Relaxed structures from a DFT study of these cases:
- tetrakis(dimethylamido)hafnium adsorbed on a full inhibitor layer of 2,2,6,6-tetramethyl-3,5-heptanedione (enol) (bound by Hthd → C11H19O2* + ½ H2; 1.3 per nm²) on bare W(110)
- the reaction Hf(NMe2)4 → C8H23HfN4* + H* (by C-H scission; Hf(NMe2)4 = tetrakis(dimethylamido)hafnium) at a full inhibitor layer of 2,2,6,6-tetramethyl-3,5-heptanedione (enol) (bound by Hthd → C11H19O2* + ½ H2; 1.3 per nm²) on bare W(110)
- the reaction Hf(NMe2)4 → Hf(NMe2)3* + NMe2* (Hf(NMe2)4 = tetrakis(dimethylamido)hafnium) at a full inhibitor layer of 2,2,6,6-tetramethyl-3,5-heptanedione (enol) (bound by Hthd → C11H19O2* + ½ H2; 1.3 per nm²) on bare W(110)
- the reaction [C11H19O2]* + Hf(NMe2)4 → NMe2* + [C11H19O2]Hf(NMe2)3* (Hf(NMe2)4 = tetrakis(dimethylamido)hafnium) at a full inhibitor layer of 2,2,6,6-tetramethyl-3,5-heptanedione (enol) (bound by Hthd → C11H19O2* + ½ H2; 1.3 per nm²) on bare W(110)
- tetrakis(dimethylamido)hafnium adsorbed on a full inhibitor layer of 2,2,6,6-tetramethyl-3,5-heptanedione (enol) (bound by Hthd → C11H19O2* + ½ H2; 1.3 per nm²), less one molecule per cell, on bare W(110)
- the reaction Hf(NMe2)4 → C8H23HfN4* + H* (by C-H scission; Hf(NMe2)4 = tetrakis(dimethylamido)hafnium) at a full inhibitor layer of 2,2,6,6-tetramethyl-3,5-heptanedione (enol) (bound by Hthd → C11H19O2* + ½ H2; 1.3 per nm²), less one molecule per cell, on bare W(110)

They can include metastable forms and reference structures, such as a clean host or a free molecule. Learned potentials proposed many of the starting structures, and made any amorphous part.

A slab (C30H62HfN4O4W84), relaxed in r2SCAN+rVV10 with the first 42 atoms held:
185
Lattice="12.9382 0 0 -5.9863 11.47 0 0 0 30" pbc="T T F"
W 3.862 0.273 6
W 11.586 0.819 6
W 6.373 1.365 6
W 1.159 1.912 6
W 8.883 2.458 6
W 3.669 3.004 6
W -1.545 3.55 6
W 6.179 4.096 6
W 0.965 4.643 6
W 8.69 5.189 6
W 3.476 5.735 6
W -1.738 6.281 6
W 5.986 6.827 6
W 0.772 7.374 6
W 8.497 7.92 6
W 3.283 8.466 6
W -1.931 9.012 6
W 5.793 9.558 6
W 0.579 10.104 6
W -4.635 10.651 6
W 3.09 11.197 6
W 0 0 8.235
W 7.724 0.546 8.235
W 2.51 1.092 8.235
W 10.235 1.639 8.235
W 5.021 2.185 8.235
W -0.193 2.731 8.235
W 7.531 3.277 8.235
W 2.317 3.823 8.235
W 10.042 4.37 8.235
W 4.828 4.916 8.235
W -0.386 5.462 8.235
W 7.338 6.008 8.235
W 2.124 6.554 8.235
W -3.09 7.101 8.235
W 4.635 7.647 8.235
W -0.579 8.193 8.235
W 7.145 8.739 8.235
W 1.931 9.285 8.235
W -3.283 9.832 8.235
W 4.441 10.378 8.235
W -0.772 10.924 8.235
W 3.867 0.262 10.449
W 6.367 1.374 10.445
W -1.542 3.558 10.446
W -1.926 9.004 10.443
W 0.572 10.115 10.445
W 11.579 0.828 10.471
W 1.155 1.905 10.517
W 8.866 2.447 10.484
W 3.661 3.005 10.476
W 6.184 4.103 10.475
W 0.962 4.636 10.483
W 8.689 5.188 10.463
W 3.48 5.74 10.486
W -1.743 6.275 10.472
W 5.984 6.822 10.45
W 0.781 7.371 10.473
W 8.511 7.932 10.485
W 3.29 8.474 10.511
W 5.802 9.548 10.473
W -4.631 10.668 10.521
W 3.085 11.179 10.516
W -0.775 10.924 12.543
W 10.274 1.689 12.6
W 5.046 2.184 12.607
W 10.056 4.357 12.606
W 4.837 4.935 12.624
W -0.392 5.442 12.619
W 7.331 6.025 12.609
W -3.104 7.074 12.646
W -0.61 8.19 12.608
W 7.106 8.698 12.619
W 2.645 1.123 12.736
W -0.185 2.71 12.69
W 7.546 3.3 12.654
W 2.357 3.863 12.675
W 2.085 6.517 12.659
W 4.619 7.672 12.691
W 1.792 9.25 12.728
W 4.491 10.413 12.713
W 6.893 11.429 12.717
W 7.664 0.543 12.759
W -3.225 9.827 12.763
O 9.881 0.383 14.17
O 0.478 1.292 14.248
O 3.925 9.096 14.248
O 7.453 9.988 14.22
C 8.56 0.401 14.74
C 2.573 9.171 14.746
C -4.142 9.978 14.739
C 1.981 10.523 14.722
C -3.566 11.337 14.73
C 1.819 1.212 14.757
H 2.703 3.892 14.832
H 7.474 2.96 15.038
H 9.275 3.066 15.044
H 2.064 6.392 14.962
H 0.897 3.801 15.127
H -3.381 7.275 15.113
H 1.028 10.504 15.236
H -2.611 11.362 15.237
H 7.784 7.43 15.269
H 3.778 6.765 15.371
C 1.886 3.591 15.537
H 0.228 7.965 15.521
C 8.398 2.759 15.617
H 4.222 2.164 15.733
C 2.745 6.864 15.705
H 5.774 4.761 15.812
C 8.738 7.655 15.75
H 9.999 5.138 15.929
H -1.848 9.171 15.856
C 8.482 1.285 15.995
C 2.059 2.139 15.953
C 2.327 8.299 15.976
C -4.011 9.141 16.019
H 6.334 1.014 16.213
H 10.632 1.42 16.271
H 2.031 4.255 16.391
C 0.848 8.282 16.367
C 3.471 1.974 16.51
H 8.356 3.389 16.51
H -1.704 3.997 16.478
H 2.627 6.265 16.612
H 5.877 7.169 16.614
C -2.615 9.316 16.622
H 6.858 9.396 16.644
H 0.023 1.785 16.669
C -2.235 4.928 16.734
H -1.486 5.737 16.737
H 8.786 7.093 16.689
H 0.495 9.252 16.72
C 7.241 0.938 16.822
C 9.755 1.104 16.839
H 3.638 0.98 16.928
C 5.757 4.537 16.895
H 4.206 8.951 16.876
H 6.086 3.505 17.025
C 7.862 9.598 17.022
H 9.905 0.065 17.135
C 1.035 1.864 17.07
C 3.153 8.85 17.148
H -2.48 10.299 17.078
H 4.706 4.596 17.217
H 0.699 7.566 17.18
H -4.996 10.667 17.203
H 1.308 11.402 17.242
H 3.627 2.694 17.315
H -2.46 8.567 17.402
H 2.777 9.829 17.448
H 1.274 0.948 17.607
C 5.952 6.768 17.638
H 7.159 1.644 17.652
H 9.686 1.721 17.738
N 6.569 5.461 17.656
H 1.054 2.681 17.795
N 10.025 4.825 18.005
H 4.926 6.72 18.035
H 3.081 8.185 18.011
H 7.991 9.076 17.973
H 6.516 7.479 18.239
Hf 8.169 4.962 18.825
H -1.495 3.533 18.925
C -1.983 4.508 19.075
H -1.192 5.268 19.168
H 5.827 2.061 19.685
N 7.602 3.217 19.749
H 5.584 3.814 19.686
H -2.761 7.245 19.725
H 8.111 1.165 19.86
H 9.47 2.284 20.011
C 6.207 3.012 20.093
H 10.444 4.47 20.051
N 8.264 6.505 20.15
C 8.419 2.141 20.268
H -3.914 8.474 20.269
C -3.594 7.429 20.407
H 6.332 6.02 20.831
H 6.726 7.741 20.917
C 7.141 6.729 21.038
H 6.052 2.981 21.182
H 8.347 2.068 21.364
H -3.217 7.344 21.438
H 7.421 6.612 22.096

A slab (C30H62HfN4O4W84), relaxed in r2SCAN+rVV10 with the first 42 atoms held:
185
Lattice="12.9382 0 0 -5.9863 11.47 0 0 0 30" pbc="T T F"
W 3.862 0.273 6
W 11.586 0.819 6
W 6.373 1.365 6
W 1.159 1.912 6
W 8.883 2.458 6
W 3.669 3.004 6
W -1.545 3.55 6
W 6.179 4.096 6
W 0.965 4.643 6
W 8.69 5.189 6
W 3.476 5.735 6
W -1.738 6.281 6
W 5.986 6.827 6
W 0.772 7.374 6
W 8.497 7.92 6
W 3.283 8.466 6
W -1.931 9.012 6
W 5.793 9.558 6
W 0.579 10.104 6
W -4.635 10.651 6
W 3.09 11.197 6
W 0 0 8.235
W 7.724 0.546 8.235
W 2.51 1.092 8.235
W 10.235 1.639 8.235
W 5.021 2.185 8.235
W -0.193 2.731 8.235
W 7.531 3.277 8.235
W 2.317 3.823 8.235
W 10.042 4.37 8.235
W 4.828 4.916 8.235
W -0.386 5.462 8.235
W 7.338 6.008 8.235
W 2.124 6.554 8.235
W -3.09 7.101 8.235
W 4.635 7.647 8.235
W -0.579 8.193 8.235
W 7.145 8.739 8.235
W 1.931 9.285 8.235
W -3.283 9.832 8.235
W 4.441 10.378 8.235
W -0.772 10.924 8.235
W 3.868 0.263 10.447
W 6.368 1.375 10.445
W -1.542 3.557 10.448
W 5.983 6.82 10.447
W -1.929 9.004 10.449
W 0.571 10.115 10.447
W 11.579 0.828 10.47
W 1.153 1.904 10.513
W 8.868 2.446 10.486
W 3.66 3.007 10.473
W 6.184 4.102 10.473
W 0.962 4.637 10.483
W 8.691 5.189 10.466
W 3.48 5.742 10.484
W -1.744 6.275 10.475
W 0.78 7.371 10.475
W 8.512 7.931 10.488
W 3.289 8.476 10.514
W 5.801 9.55 10.47
W -4.63 10.669 10.515
W 3.086 11.179 10.518
W -0.773 10.924 12.546
W 10.275 1.687 12.609
W 5.05 2.188 12.606
W 10.055 4.356 12.61
W 4.833 4.934 12.619
W -0.389 5.444 12.62
W 7.327 6.019 12.608
W -0.604 8.192 12.607
W 7.11 8.679 12.603
W 2.65 1.139 12.732
W -0.183 2.705 12.689
W 7.548 3.3 12.658
W 2.356 3.863 12.662
W 2.088 6.517 12.664
W -3.105 7.077 12.666
W 4.628 7.67 12.692
W 1.795 9.246 12.73
W 4.504 10.418 12.718
W 6.899 11.43 12.715
W 7.667 0.536 12.757
W -3.231 9.843 12.769
O 9.879 0.398 14.192
O 7.56 9.991 14.151
O 0.478 1.278 14.251
O 3.985 9.098 14.258
C 8.547 0.39 14.741
C 2.635 9.156 14.747
C 2.011 10.491 14.735
C -3.526 11.371 14.737
C 1.824 1.232 14.752
C -4.068 10 14.76
H 2.395 3.999 14.935
H 2.047 6.382 14.914
H 7.434 2.941 14.997
H 8.49 7.247 15.044
H 9.224 3.108 15.138
H -2.695 7.599 15.168
H 1.059 10.442 15.246
H -2.573 11.428 15.248
H 0.647 3.681 15.269
H 3.796 6.702 15.25
H 4.155 2.363 15.636
C 8.322 2.752 15.639
C 2.781 6.816 15.633
H 0.285 8.004 15.608
C 1.661 3.565 15.653
C -3.667 7.669 15.686
H 6.254 0.932 16.048
C 8.402 1.27 15.992
C 2.022 2.126 15.978
H 7.377 5.554 15.987
C 2.418 8.253 15.964
C -3.978 9.127 16.027
H -1.769 5.154 16.246
H 6.826 8.723 16.176
H 5.887 4.65 16.263
H 10.532 1.392 16.404
C 0.962 8.263 16.43
H -1.896 9.635 16.423
C 3.475 2.112 16.458
H 8.162 3.349 16.542
H 1.75 4.191 16.546
H 2.689 6.184 16.521
H 5.946 6.386 16.62
H -3.602 7.048 16.586
C 7.108 0.919 16.734
C 6.529 5.452 16.664
H 0.05 1.643 16.77
H 4.363 8.819 16.782
H 0.661 9.227 16.845
C 7.619 9.176 16.775
H 3.771 1.15 16.879
C 9.619 1.071 16.908
C -2.861 9.635 16.942
H 10.411 3.753 17.018
H 7.321 10.202 17.001
C 1.09 1.641 17.102
C 3.326 8.725 17.112
H 9.744 0.023 17.182
H 3.601 2.864 17.241
C -1.9 4.626 17.206
H 0.838 7.517 17.217
H 1.176 11.409 17.214
H -3.06 10.641 17.312
H 1.349 0.629 17.414
H 6.925 1.664 17.512
H -0.909 4.256 17.515
H 2.992 9.692 17.49
H -1.364 7.183 17.68
H 7.701 8.619 17.713
H 9.496 1.664 17.819
H -2.776 8.971 17.804
H 3.289 8.013 17.94
H 1.175 2.296 17.973
N 6.97 5.166 18.01
N -2.483 5.478 18.225
H 5.265 4.039 18.601
C -1.585 6.561 18.558
C 5.842 4.929 18.895
H 5.152 5.786 18.914
H -0.62 6.179 18.931
Hf 8.679 5.022 19.109
H -2.02 7.2 19.33
H 8.157 1.186 19.765
H 10.538 1.756 19.936
H 6.948 2.471 19.867
N 8.939 3.148 19.909
H 6.175 4.772 19.933
H 6.906 7.492 19.868
H 11.011 3.453 20.113
C 7.932 2.161 20.227
C 10.243 2.721 20.379
N 8.528 6.388 20.607
C 7.568 7.461 20.737
H 8.063 8.44 20.813
H 7.854 1.991 21.312
H 10.263 2.591 21.473
H -2.807 5.495 21.637
H 6.942 7.346 21.636
C 9.408 6.309 21.755
H -2.959 7.239 21.893
H 8.854 6.125 22.688

A slab (C30H62HfN4O4W84), relaxed in r2SCAN+rVV10 with the first 42 atoms held:
185
Lattice="12.9382 0 0 -5.9863 11.47 0 0 0 30" pbc="T T F"
W 3.862 0.273 6
W 11.586 0.819 6
W 6.373 1.365 6
W 1.159 1.912 6
W 8.883 2.458 6
W 3.669 3.004 6
W -1.545 3.55 6
W 6.179 4.096 6
W 0.965 4.643 6
W 8.69 5.189 6
W 3.476 5.735 6
W -1.738 6.281 6
W 5.986 6.827 6
W 0.772 7.374 6
W 8.497 7.92 6
W 3.283 8.466 6
W -1.931 9.012 6
W 5.793 9.558 6
W 0.579 10.104 6
W -4.635 10.651 6
W 3.09 11.197 6
W 0 0 8.235
W 7.724 0.546 8.235
W 2.51 1.092 8.235
W 10.235 1.639 8.235
W 5.021 2.185 8.235
W -0.193 2.731 8.235
W 7.531 3.277 8.235
W 2.317 3.823 8.235
W 10.042 4.37 8.235
W 4.828 4.916 8.235
W -0.386 5.462 8.235
W 7.338 6.008 8.235
W 2.124 6.554 8.235
W -3.09 7.101 8.235
W 4.635 7.647 8.235
W -0.579 8.193 8.235
W 7.145 8.739 8.235
W 1.931 9.285 8.235
W -3.283 9.832 8.235
W 4.441 10.378 8.235
W -0.772 10.924 8.235
W 3.865 0.266 10.449
W 6.363 1.376 10.441
W 0.571 10.123 10.443
W 11.577 0.825 10.473
W 1.154 1.903 10.502
W 8.87 2.452 10.476
W 3.669 3.022 10.491
W -1.545 3.553 10.451
W 6.175 4.103 10.48
W 0.964 4.637 10.472
W 8.693 5.191 10.462
W 3.481 5.742 10.495
W -1.747 6.273 10.467
W 5.974 6.801 10.466
W 0.774 7.379 10.465
W 8.513 7.933 10.48
W 3.288 8.477 10.52
W -1.928 9.01 10.452
W 5.805 9.545 10.457
W -4.623 10.671 10.511
W 3.084 11.183 10.524
W 10.275 1.662 12.625
W 5.033 2.16 12.614
W 7.565 3.314 12.62
W 2.341 3.843 12.64
W 10.046 4.35 12.608
W -0.41 5.434 12.594
W 7.34 6.045 12.608
W 2.03 6.532 12.638
W -0.608 8.202 12.59
W 7.124 8.681 12.595
W -0.765 10.922 12.555
W -0.172 2.701 12.685
W -3.095 7.083 12.655
W 4.644 7.691 12.702
W 1.792 9.296 12.733
W 4.513 10.387 12.698
W 6.915 11.416 12.69
W 7.697 0.568 12.76
W 2.637 1.15 12.754
W -3.222 9.854 12.783
W 4.866 4.935 12.955
H 3.697 6.352 13.603
H 5.922 3.445 13.698
O 7.604 9.99 14.127
O 10.144 0.34 14.246
O 0.444 1.247 14.239
O 3.915 9.08 14.236
C 8.804 0.422 14.726
C 2.574 9.209 14.747
C 2.09 10.606 14.692
C 1.779 1.232 14.768
C -4.039 10.007 14.77
C -3.527 11.391 14.756
H 2.376 6.418 14.861
H 2.077 4.038 15.021
H 8.696 7.277 14.969
C 4.82 5.102 15.103
H 0.723 7.093 15.055
H 9.149 3.158 15.16
H 1.15 10.689 15.222
H 3.405 0.006 15.279
H 0.386 3.545 15.307
H 7.234 3.797 15.349
H 7.472 5.554 15.255
H -2.552 7.665 15.392
H 3.831 5.365 15.502
C 1.694 6.965 15.537
H 6.7 1.701 15.628
H 3.997 2.498 15.724
C 1.398 3.518 15.719
C -3.589 7.705 15.744
H 10.585 2.348 15.761
C 7.059 4.74 15.871
C 1.879 2.108 16.016
C 9.524 2.518 15.962
C 2.263 8.314 15.966
C -4 9.147 16.048
C 8.772 1.189 16.06
N 5.66 4.959 16.138
H 6.827 8.608 16.052
H 4.295 7.549 16.195
H 0.258 9.09 16.275
H 1.551 6.302 16.389
C 7.314 1.397 16.482
C 3.319 2.193 16.526
H 1.388 4.103 16.639
H -3.675 7.071 16.631
H -1.98 9.769 16.558
H -0.07 1.471 16.747
C 7.536 9.155 16.677
H 10.529 0.114 16.755
H 7.638 4.692 16.807
C 3.554 8.103 16.777
H 7.156 10.172 16.793
H 6.878 0.479 16.885
H 3.673 1.251 16.95
H 9.442 3.057 16.911
C 1.169 8.916 16.856
C -2.962 9.694 17.033
C 9.529 0.366 17.118
C 0.96 1.53 17.106
H 4.012 9.051 17.062
H 7.223 2.165 17.249
H 3.364 2.944 17.323
H 1.463 9.849 17.332
H 1.275 0.53 17.402
H -3.232 10.675 17.426
H 3.023 10.912 17.36
H 0.92 8.2 17.645
H 3.327 7.543 17.69
H 7.558 8.676 17.656
H 2.145 5.406 17.882
H -2.867 9.006 17.877
H 9.637 0.944 18.041
H 0.98 2.17 17.993
Hf 5.445 5.051 18.279
H 8.515 5.842 18.463
C 2.287 5.33 18.957
N 6.606 6.531 19.047
H 8.477 7.512 19.014
H 5.632 1.342 19.138
N 6.236 3.366 19.103
H 8.298 3.824 19.092
C 8.049 6.516 19.185
H 7.923 2.112 19.291
H 1.713 4.46 19.312
N 3.686 5.208 19.267
H 4.321 2.51 19.35
H 1.843 6.225 19.418
C 7.594 3.128 19.549
C 5.366 2.308 19.59
H 6.402 8.571 19.558
H 4.946 7.598 19.791
C 6.034 7.585 19.872
H 8.356 6.199 20.193
H 7.683 3.23 20.642
H 5.447 2.194 20.682
C 3.893 5.12 20.707
H 4.956 5.013 20.95
H 6.299 7.458 20.933
H 3.37 4.253 21.134
H 3.527 6.021 21.218

A slab (C30H62HfN4O4W84), relaxed in r2SCAN+rVV10 with the first 42 atoms held:
185
Lattice="12.9382 0 0 -5.9863 11.47 0 0 0 30" pbc="T T F"
W 3.862 0.273 6
W 11.586 0.819 6
W 6.373 1.365 6
W 1.159 1.912 6
W 8.883 2.458 6
W 3.669 3.004 6
W -1.545 3.55 6
W 6.179 4.096 6
W 0.965 4.643 6
W 8.69 5.189 6
W 3.476 5.735 6
W -1.738 6.281 6
W 5.986 6.827 6
W 0.772 7.374 6
W 8.497 7.92 6
W 3.283 8.466 6
W -1.931 9.012 6
W 5.793 9.558 6
W 0.579 10.104 6
W -4.635 10.651 6
W 3.09 11.197 6
W 0 0 8.235
W 7.724 0.546 8.235
W 2.51 1.092 8.235
W 10.235 1.639 8.235
W 5.021 2.185 8.235
W -0.193 2.731 8.235
W 7.531 3.277 8.235
W 2.317 3.823 8.235
W 10.042 4.37 8.235
W 4.828 4.916 8.235
W -0.386 5.462 8.235
W 7.338 6.008 8.235
W 2.124 6.554 8.235
W -3.09 7.101 8.235
W 4.635 7.647 8.235
W -0.579 8.193 8.235
W 7.145 8.739 8.235
W 1.931 9.285 8.235
W -3.283 9.832 8.235
W 4.441 10.378 8.235
W -0.772 10.924 8.235
W 3.866 0.257 10.446
W 6.363 1.37 10.427
W -1.925 9.004 10.444
W 0.572 10.118 10.446
W 11.58 0.83 10.473
W 1.154 1.9 10.512
W 8.872 2.446 10.481
W 3.664 3.016 10.477
W -1.542 3.554 10.451
W 6.184 4.116 10.476
W 0.964 4.638 10.483
W 8.694 5.193 10.457
W 3.47 5.737 10.481
W -1.747 6.274 10.471
W 5.979 6.815 10.462
W 0.776 7.375 10.473
W 8.506 7.922 10.492
W 3.283 8.475 10.506
W 5.804 9.554 10.461
W -4.622 10.668 10.524
W 3.084 11.182 10.527
W -0.773 10.92 12.549
W 10.28 1.662 12.63
W 5.053 2.171 12.59
W 7.544 3.283 12.579
W 10.039 4.355 12.609
W -0.411 5.441 12.608
W -3.112 7.051 12.637
W 4.589 7.693 12.633
W -0.612 8.199 12.611
W 7.099 8.703 12.611
W 2.646 1.118 12.732
W -0.178 2.707 12.689
W 2.379 3.861 12.66
W 4.863 4.908 12.706
W 7.317 6.052 12.713
W 2.075 6.525 12.67
W 1.783 9.283 12.737
W 4.494 10.415 12.708
W 6.905 11.446 12.709
W 7.674 0.567 12.777
W -3.215 9.816 12.791
O 7.417 9.995 14.219
O 10.046 0.358 14.258
O 0.437 1.293 14.303
O 3.914 9.088 14.258
N 6.126 5.435 14.485
C 8.702 0.417 14.748
C 1.802 1.223 14.741
H 6.957 3.478 14.735
C 2.038 10.574 14.718
C -3.584 11.342 14.709
H 3.088 6.566 14.827
H 1.272 6.686 14.811
C 2.573 9.2 14.752
C -4.185 9.988 14.75
H 2.602 3.949 14.933
H 8.412 7.397 14.945
H 5.322 7.342 14.968
H 9.057 3.122 15.124
H 0.832 3.73 15.21
H 1.089 10.62 15.24
H -2.62 11.365 15.203
C 6.619 4.346 15.321
C 2.194 6.831 15.414
H 4.21 2.184 15.547
C 5.635 6.415 15.451
C 1.824 3.561 15.63
H 6.574 1.673 15.671
H -2.968 7.436 15.692
H 0.119 8.596 15.726
H 10.471 2.329 15.789
H -0.504 5.511 15.856
C -4.023 7.728 15.882
C 2.254 8.263 15.924
C 2.087 2.106 15.962
C 9.407 2.513 15.961
H 5.821 3.953 15.968
H 7.458 4.68 15.952
H 4.794 6 16.023
C 8.659 1.187 16.081
H -2.232 5.278 16.052
C -4.178 9.238 16.101
H 2.141 6.11 16.229
H 6.415 6.683 16.178
H 6.605 9.008 16.333
C 3.55 2.013 16.404
C 7.204 1.389 16.516
H 1.924 4.173 16.531
C 0.879 8.582 16.519
H -2.046 9.495 16.505
C -1.26 5.131 16.554
H 8.393 7.101 16.638
H 4.326 8.399 16.607
H -1.132 4.049 16.666
H 10.363 0.039 16.808
H 0.114 1.719 16.8
C 7.434 9.509 16.831
H 7.206 10.575 16.835
H 6.787 0.471 16.939
H 3.81 1.052 16.851
H 9.3 3.089 16.883
C 3.325 8.34 17.032
H 0.867 9.543 17.04
C -3.015 9.692 16.978
C 1.159 1.709 17.121
C 9.386 0.377 17.164
H 3.752 2.786 17.152
H 0.61 7.802 17.237
H -3.061 10.751 17.228
H 7.131 2.164 17.285
H 2.809 10.978 17.444
H 1.391 0.711 17.493
H 3.272 7.448 17.663
H 3.185 9.204 17.676
N -1.211 5.812 17.845
H 7.484 9.166 17.873
H 1.276 2.408 17.955
H -3.07 9.2 17.967
H 9.534 0.987 18.061
H 0.882 5.764 18.098
Hf -2.853 6.866 18.095
H 6.696 5.392 18.44
C -0.041 5.497 18.63
H 7.297 7.032 18.699
H 8.262 3.477 18.843
H 0.004 4.42 18.84
N 8.782 5.521 18.777
H -0.864 8.81 18.84
C 7.423 5.987 19.009
H 9.987 3.829 19.052
C 8.981 4.178 19.284
H -0.066 6.038 19.576
N -2.45 7.81 19.822
C -1.352 8.764 19.819
H 7.156 5.929 20.073
H -1.692 9.78 20.069
H 8.844 4.151 20.374
H -0.582 8.479 20.548
H 9.093 6.942 21.12
C -3.044 7.68 21.136
H -3.46 8.636 21.484
H -2.298 7.36 21.877

A slab (C30H62HfN4O4W84), relaxed in r2SCAN+rVV10 with the first 42 atoms held:
185
Lattice="12.9382 0 0 -5.9863 11.47 0 0 0 30" pbc="T T F"
W 3.862 0.273 6
W 11.586 0.819 6
W 6.373 1.365 6
W 1.159 1.912 6
W 8.883 2.458 6
W 3.669 3.004 6
W -1.545 3.55 6
W 6.179 4.096 6
W 0.965 4.643 6
W 8.69 5.189 6
W 3.476 5.735 6
W -1.738 6.281 6
W 5.986 6.827 6
W 0.772 7.374 6
W 8.497 7.92 6
W 3.283 8.466 6
W -1.931 9.012 6
W 5.793 9.558 6
W 0.579 10.104 6
W -4.635 10.651 6
W 3.09 11.197 6
W 0 0 8.235
W 7.724 0.546 8.235
W 2.51 1.092 8.235
W 10.235 1.639 8.235
W 5.021 2.185 8.235
W -0.193 2.731 8.235
W 7.531 3.277 8.235
W 2.317 3.823 8.235
W 10.042 4.37 8.235
W 4.828 4.916 8.235
W -0.386 5.462 8.235
W 7.338 6.008 8.235
W 2.124 6.554 8.235
W -3.09 7.101 8.235
W 4.635 7.647 8.235
W -0.579 8.193 8.235
W 7.145 8.739 8.235
W 1.931 9.285 8.235
W -3.283 9.832 8.235
W 4.441 10.378 8.235
W -0.772 10.924 8.235
W 3.865 0.257 10.446
W 6.363 1.37 10.427
W -1.924 9.004 10.444
W 0.573 10.118 10.447
W 11.579 0.831 10.474
W 1.154 1.901 10.512
W 8.873 2.446 10.48
W 3.664 3.015 10.477
W -1.543 3.554 10.452
W 6.185 4.115 10.476
W 0.964 4.638 10.483
W 8.694 5.193 10.457
W 3.47 5.736 10.481
W -1.746 6.274 10.472
W 5.978 6.815 10.462
W 0.776 7.376 10.474
W 8.506 7.922 10.491
W 3.283 8.475 10.505
W 5.804 9.555 10.46
W -4.623 10.668 10.523
W 3.084 11.182 10.528
W -0.773 10.921 12.55
W 10.28 1.661 12.632
W 5.053 2.171 12.59
W 7.545 3.284 12.579
W 10.04 4.355 12.61
W -0.41 5.442 12.608
W -3.111 7.052 12.635
W 4.589 7.692 12.632
W -0.613 8.201 12.614
W 7.1 8.702 12.61
W 2.644 1.118 12.732
W -0.178 2.706 12.689
W 2.378 3.861 12.66
W 4.863 4.908 12.706
W 7.318 6.052 12.712
W 2.076 6.526 12.67
W 1.783 9.284 12.739
W 4.494 10.414 12.707
W 6.906 11.446 12.709
W 7.676 0.569 12.777
W -3.215 9.815 12.789
O 7.417 9.994 14.218
O 10.054 0.356 14.261
O 0.44 1.291 14.304
O 3.914 9.087 14.256
N 6.128 5.432 14.483
C 8.708 0.417 14.749
C 1.805 1.221 14.742
H 6.96 3.474 14.731
C -4.184 9.986 14.747
C 2.043 10.576 14.72
C -3.583 11.34 14.709
H 3.083 6.565 14.826
H 1.268 6.69 14.814
C 2.575 9.202 14.755
H 2.604 3.946 14.928
H 8.386 7.393 14.949
H 5.321 7.336 14.968
H 9.067 3.121 15.121
H 0.835 3.727 15.212
H 1.094 10.623 15.242
H -2.618 11.362 15.201
C 6.622 4.342 15.317
C 5.631 6.408 15.45
C 2.191 6.832 15.415
H 4.215 2.182 15.541
C 1.828 3.559 15.628
H 6.58 1.669 15.664
H -2.987 7.42 15.679
H 0.122 8.604 15.733
H 10.479 2.328 15.792
H 7.46 4.675 15.95
H -0.495 5.506 15.855
C 8.902 7.723 15.879
C 2.256 8.264 15.925
C 2.093 2.104 15.961
C 9.415 2.514 15.96
H 5.824 3.946 15.963
H -2.223 5.275 16.046
H 4.787 5.991 16.015
C 8.664 1.189 16.081
C -4.177 9.235 16.097
H 2.138 6.111 16.23
H 6.406 6.674 16.183
H 6.607 9.019 16.339
C 3.557 2.013 16.4
C 7.209 1.393 16.512
H 1.932 4.172 16.528
C 0.884 8.587 16.524
H -2.04 9.466 16.48
C -1.253 5.127 16.552
H 8.384 7.102 16.643
H 4.33 8.355 16.604
H -1.127 4.045 16.664
H 10.366 0.041 16.816
H 3.819 1.053 16.848
H 0.122 1.713 16.805
C 7.44 9.517 16.833
H 7.219 10.584 16.833
H 6.793 0.477 16.942
H 9.306 3.092 16.881
C 3.328 8.337 17.031
H 0.875 9.547 17.047
C -3.001 9.678 16.963
C 1.168 1.707 17.124
H 3.761 2.787 17.146
C 9.389 0.383 17.169
H 0.613 7.807 17.242
H -3.033 10.739 17.21
H 7.133 2.174 17.275
H 1.405 0.71 17.497
H 2.809 10.988 17.456
H 3.216 9.223 17.65
H 3.248 7.463 17.685
N -1.206 5.809 17.841
H 7.492 9.177 17.876
H 1.284 2.408 17.956
H -3.055 9.191 17.955
H 9.538 0.998 18.063
H 0.886 5.764 18.094
Hf -2.849 6.862 18.088
H 6.701 5.387 18.439
C -0.036 5.499 18.627
H 7.301 7.027 18.699
H 8.27 3.472 18.842
H 0.011 4.423 18.843
N 8.787 5.517 18.773
H -0.87 8.816 18.83
H 9.995 3.828 19.049
C 7.428 5.982 19.008
C 8.989 4.176 19.281
H -0.061 6.045 19.571
N -2.45 7.809 19.814
C -1.356 8.769 19.81
H 7.162 5.923 20.072
H -1.7 9.783 20.058
H 8.852 4.149 20.372
H -0.583 8.488 20.537
H 9.101 6.933 21.115
C -3.041 7.677 21.128
H -3.463 8.631 21.476
H -2.292 7.364 21.869
